Relaxed structures: P63/mmc Ti(0001) on R-3 MnTiO3(0001)

3 cells of Ti(0001) on 1 of MnTiO3(0001), with [1-100] along [1-210]; the film is strained by +0.8% and +0.8% in the plane and −0.4% along its normal. The learned potential PET-MAD placed the film on the substrate, for up to three pairs of terminations. DFT then relaxed up to 6 Å on each side of the interface, with the rest of the substrate held and the rest of the film rigid, and the same atoms of each slab alone.

The interface (Mn8O24Ti23), relaxed in r2SCAN+rVV10:
55
Lattice="5.113 0 0 -2.5565 4.428 0 0 0 40.96" pbc="T T F"
Mn 2.553 4.427 6.738
O 1.883 0.045 7.014
O 4.13 1.609 7.013
O 1.65 2.772 7.016
Ti -0.003 2.952 7.814
Ti 2.553 1.476 8.331
O 0.862 1.614 9.184
O -1.589 2.873 9.184
O 0.726 4.368 9.183
Mn 0 0.001 10.116
Mn 0 2.953 10.686
O 1.557 0.114 11.585
O 4.236 1.292 11.585
O 1.876 3.022 11.585
Ti 2.557 1.476 12.417
Ti 0 0 12.966
O 3.433 0.184 13.799
O 0.999 1.363 13.799
O 3.237 2.881 13.799
Mn 0 2.952 14.698
Mn 2.557 1.476 15.4
O -0.68 1.546 16.3
O 1.557 3.066 16.3
O -0.877 4.244 16.3
Ti 0 0 17.132
Ti 0 2.952 17.681
O 0.68 1.405 18.514
O -1.679 3.136 18.514
O 0.999 4.314 18.514
Mn 2.556 1.475 19.492
Mn 2.556 4.426 20.04
O 1.784 0.087 21.082
O 4.14 1.497 21.083
O 1.741 2.835 21.085
Ti -0.003 2.949 21.841
Ti 2.555 1.474 22.536
Mn 2.551 4.423 22.985
O 0.8 1.725 23.243
O -1.459 2.865 23.245
O 0.65 4.253 23.245
Ti 3.407 0.071 25.217
Ti 0.917 1.435 25.216
Ti 3.338 2.906 25.219
Ti -0.006 2.938 27.437
Ti 2.546 4.418 27.54
Ti 2.545 1.459 27.574
Ti 0.845 1.467 29.805
Ti 3.401 2.943 29.805
Ti 0.845 4.419 29.805
Ti 2.545 1.468 32.152
Ti -0.012 2.944 32.152
Ti 2.545 4.42 32.152
Ti 0.838 1.467 34.314
Ti 3.395 2.943 34.314
Ti 0.838 4.419 34.314

The strained slab of P63/mmc Ti(0001) alone (Ti15), relaxed in r2SCAN+rVV10:
15
Lattice="5.113 0 0 -2.5565 4.428 0 0 0 22.4" pbc="T T F"
Ti 3.411 0.025 6.715
Ti 0.854 1.501 6.715
Ti -1.702 2.978 6.715
Ti 0.004 0.027 8.855
Ti 2.561 1.503 8.855
Ti 0.004 2.979 8.855
Ti 3.416 0.031 11.197
Ti 0.859 1.507 11.197
Ti -1.697 2.983 11.197
Ti 0.003 0.033 13.544
Ti 2.559 1.508 13.544
Ti 0.003 2.984 13.544
Ti 3.409 0.031 15.706
Ti 0.852 1.507 15.706
Ti -1.704 2.983 15.706
